Relaxed crystal structures

CaCu9Sn4 (I4/mcm), relaxed in r2SCAN:
{"group": "I4/mcm", "cell": {"a": 8.576, "c": 12.34}, "sites": [["Ca", "4a", 0, 0, 0.25], ["Cu", "4d", 0, 0.5, 0], ["Cu", "16k", 0.0549, 0.2024, 0], ["Cu", "16l", 0.1073, 0.6073, 0.3259], ["Sn", "16l", 0.186, 0.686, 0.1261]]}

Cu10Sn3 (P63/m), relaxed in r2SCAN:
{"group": "P6_3/m", "cell": {"a": 7.269, "c": 7.863}, "sites": [["Cu", "2b", 0, 0, 0], ["Cu", "2c", "1/3", "2/3", 0.25], ["Cu", "4f", "1/3", "2/3", 0.5768], ["Cu", "12i", 0.0277, 0.3573, 0.0837], ["Sn", "6h", 0.3172, 0.2946, 0.25]]}
